Relaxed structures: P3112 V6C5(0001) on Im-3m W(110)

3 cells of V6C5(0001) on 10 of W(110), with [11-20] along [1-13]; the film is strained by +3.8% and +1.7% in the plane and −1.4% along its normal. The learned potential PET-MAD placed the film on the substrate, for up to three pairs of terminations. DFT then relaxed up to 6 Å on each side of the interface, with the rest of the substrate held and the rest of the film rigid, and the same atoms of each slab alone.

The interface (45 C, 54 V and 60 W atoms), relaxed in r2SCAN+rVV10:
159
Lattice="0.9119 5.1584 0 -13.6782 0 0 0 0 40.32" pbc="T T F"
W -12.765 1.292 7.074
W -10.03 1.292 7.074
W -7.294 1.292 7.074
W -4.559 1.292 7.074
W -1.823 1.292 7.074
W -10.942 3.872 7.074
W -8.206 3.872 7.074
W -5.47 3.872 7.074
W -2.735 3.872 7.074
W 0.001 3.872 7.074
W -10.941 0.001 9.226
W -8.206 0.001 9.226
W -5.47 0.001 9.226
W -2.734 0.001 9.226
W 0.001 0.001 9.226
W -11.853 2.58 9.226
W -9.118 2.58 9.226
W -6.382 2.58 9.226
W -3.646 2.58 9.226
W -0.911 2.58 9.226
W -12.766 1.29 11.454
W -10.031 1.29 11.454
W -7.295 1.29 11.454
W -4.559 1.29 11.454
W -1.824 1.29 11.454
W -10.943 3.869 11.454
W -8.207 3.869 11.454
W -5.471 3.869 11.454
W -2.736 3.869 11.454
W 0 3.869 11.454
W -2.724 0.012 13.689
W 0.002 0.006 13.701
W -11.859 2.577 13.714
W -9.139 2.564 13.694
W -6.396 2.571 13.677
W -3.643 2.586 13.666
W -0.906 2.588 13.693
W -7.312 5.145 13.684
W -10.041 5.151 13.706
W -4.568 5.156 13.669
W -7.312 1.253 15.908
W -4.574 1.305 15.88
W -1.829 1.336 15.928
W -8.243 3.804 15.922
W -5.484 3.845 15.865
W -2.715 3.932 15.875
W -10.038 1.244 15.952
W -12.773 1.299 15.951
W -10.956 3.851 15.967
W -0.006 3.905 15.962
W -3.647 2.715 17.981
W -7.197 4.933 18.04
W -2.818 0.131 18.237
W -0.058 0.088 18.172
W -11.825 2.536 18.169
W -6.417 2.452 18.175
W -0.949 2.711 18.217
W -4.585 5.139 18.172
W -9.152 2.457 18.253
W -10.057 5.102 18.25
C -9.285 0.557 19.413
C -4.42 1.521 19.361
C 0.589 3.574 19.438
V -7.547 0.936 20.513
V -2.687 2.384 20.53
V -5.469 3.125 20.514
V -11.466 4.182 20.542
V -8.475 3.841 20.616
V -0.622 4.68 20.578
V -10.413 1.432 20.653
V 0.345 1.979 20.704
V -4.53 0.242 20.814
C -6.856 4.307 21.627
C 0.041 0.232 21.695
C -2.919 0.757 21.735
C -5.843 1.411 21.711
C -8.777 2.073 21.696
C -11.77 2.546 21.75
C -0.984 3.025 21.711
C -3.898 3.632 21.688
C -9.788 4.842 21.715
V -9.061 0.456 22.829
V -11.918 0.704 22.831
V -1.434 1.309 22.804
V -7.054 2.471 22.796
V -10.24 3.098 22.813
V -2.172 4.1 22.821
V -5.409 4.8 22.804
V -4.221 2.124 22.865
V 0.665 3.837 22.86
C -7.462 0.836 24.039
C -10.396 1.41 24.049
C -5.542 3.134 24.041
C -2.597 2.52 24.054
C -11.413 4.262 24.058
C -0.678 4.823 24.055
V -2.745 0.877 25.231
V -11.559 2.596 25.231
V -6.696 4.316 25.231
V 0.005 0.085 25.252
V -5.964 1.506 25.346
V -8.81 1.805 25.252
V -1.101 3.225 25.346
V -3.947 3.524 25.252
V -9.916 4.945 25.346
C -9.124 0.239 26.407
C -12.037 0.838 26.4
C -1.27 1.44 26.395
C -4.26 1.959 26.407
C -7.174 2.558 26.4
C -10.085 3.16 26.395
C 0.603 3.678 26.407
C -2.311 4.277 26.4
C -5.221 4.879 26.395
V -4.435 0.165 27.457
V -13.249 1.885 27.457
V -8.386 3.604 27.457
V -7.641 0.792 27.554
V -10.411 1.603 27.567
V -2.778 2.511 27.554
V -5.547 3.322 27.567
V -11.593 4.231 27.554
V -0.684 5.042 27.567
C 0.009 0.274 28.747
C -2.931 0.866 28.75
C -8.806 1.994 28.747
C -11.746 2.585 28.75
C -3.942 3.713 28.747
C -6.883 4.305 28.75
V -12.151 0.954 29.886
V -7.287 2.673 29.886
V -2.424 4.393 29.886
V -8.969 0.308 29.977
V -1.304 1.29 29.984
V -4.106 2.027 29.977
V -10.119 3.009 29.984
V -12.921 3.747 29.977
V -5.255 4.729 29.984
C -4.553 0.289 31.129
C -7.46 0.823 31.105
C -10.389 1.412 31.099
C 0.31 2.009 31.129
C -2.597 2.543 31.105
C -5.526 3.132 31.099
C -8.504 3.728 31.129
C -11.412 4.262 31.105
C -0.662 4.851 31.099
V -5.951 1.517 32.068
V -1.088 3.237 32.068
V -9.902 4.956 32.068
V -13.478 0.313 32.172
V -2.925 0.653 32.183
V -8.615 2.032 32.172
V -11.74 2.372 32.183
V -3.751 3.752 32.172
V -6.876 4.091 32.183
C -11.991 0.819 33.271
C -7.128 2.538 33.271
C -2.264 4.258 33.271

The strained slab of P3112 V6C5(0001) alone (45 C and 54 V atoms), relaxed in r2SCAN+rVV10:
99
Lattice="0.9119 5.1584 0 -13.6782 0 0 0 0 26.88" pbc="T T F"
C -9.136 0.219 6.567
C -4.273 1.939 6.567
C 0.591 3.658 6.567
V -7.646 0.749 7.619
V -10.334 1.245 7.615
V -2.782 2.469 7.619
V -5.471 2.965 7.615
V -11.597 4.188 7.619
V -0.607 4.684 7.615
V -4.542 0.362 7.733
V 0.321 2.082 7.733
V -8.494 3.801 7.733
C -0.004 0.24 8.702
C -2.949 0.804 8.713
C -5.871 1.367 8.73
C -8.818 1.96 8.702
C -11.764 2.523 8.713
C -1.007 3.086 8.73
C -3.955 3.679 8.702
C -6.901 4.243 8.713
C -9.822 4.806 8.73
V -9.105 0.399 9.928
V -11.953 0.71 9.875
V -1.452 1.342 9.854
V -4.241 2.119 9.928
V -7.089 2.43 9.875
V -10.267 3.061 9.854
V 0.622 3.838 9.928
V -2.226 4.149 9.875
V -5.404 4.781 9.854
C -7.489 0.814 11.092
C -10.432 1.394 11.091
C -2.626 2.534 11.092
C -5.568 3.114 11.091
C -11.441 4.253 11.092
C -0.705 4.833 11.091
V -0.025 0.077 12.292
V -2.774 0.869 12.271
V -8.84 1.796 12.292
V -11.589 2.588 12.271
V -3.976 3.516 12.292
V -6.726 4.307 12.271
V -5.994 1.497 12.386
V -1.131 3.217 12.386
V -9.946 4.936 12.386
C -9.153 0.231 13.447
C -12.067 0.83 13.44
C -1.299 1.432 13.435
C -4.29 1.95 13.447
C -7.204 2.549 13.44
C -10.114 3.151 13.435
C 0.573 3.67 13.447
C -2.34 4.269 13.44
C -5.251 4.871 13.435
V -4.464 0.157 14.497
V -13.279 1.876 14.497
V -8.416 3.596 14.497
V -7.671 0.783 14.594
V -10.44 1.594 14.607
V -2.807 2.503 14.594
V -5.577 3.314 14.607
V -11.622 4.222 14.594
V -0.714 5.033 14.607
C -0.021 0.266 15.787
C -2.961 0.857 15.79
C -8.835 1.985 15.787
C -11.776 2.577 15.79
C -3.972 3.705 15.787
C -6.912 4.296 15.79
V -12.181 0.945 16.926
V -7.317 2.664 16.926
V -2.454 4.384 16.926
V -8.999 0.299 17.017
V -1.333 1.281 17.025
V -4.135 2.019 17.017
V -10.148 3.001 17.025
V -12.95 3.738 17.017
V -5.285 4.72 17.025
C -7.49 0.815 18.145
C -10.419 1.404 18.139
C -2.627 2.534 18.145
C -5.555 3.123 18.139
C -11.442 4.254 18.145
C -0.692 4.843 18.139
C -4.583 0.281 18.169
C 0.281 2 18.169
C -8.534 3.72 18.169
V -5.981 1.509 19.108
V -1.117 3.228 19.108
V -9.932 4.948 19.108
V -13.508 0.304 19.212
V -2.954 0.644 19.223
V -8.645 2.024 19.212
V -11.769 2.364 19.223
V -3.781 3.743 19.212
V -6.906 4.083 19.223
C -12.021 0.81 20.311
C -7.158 2.53 20.311
C -2.294 4.249 20.311
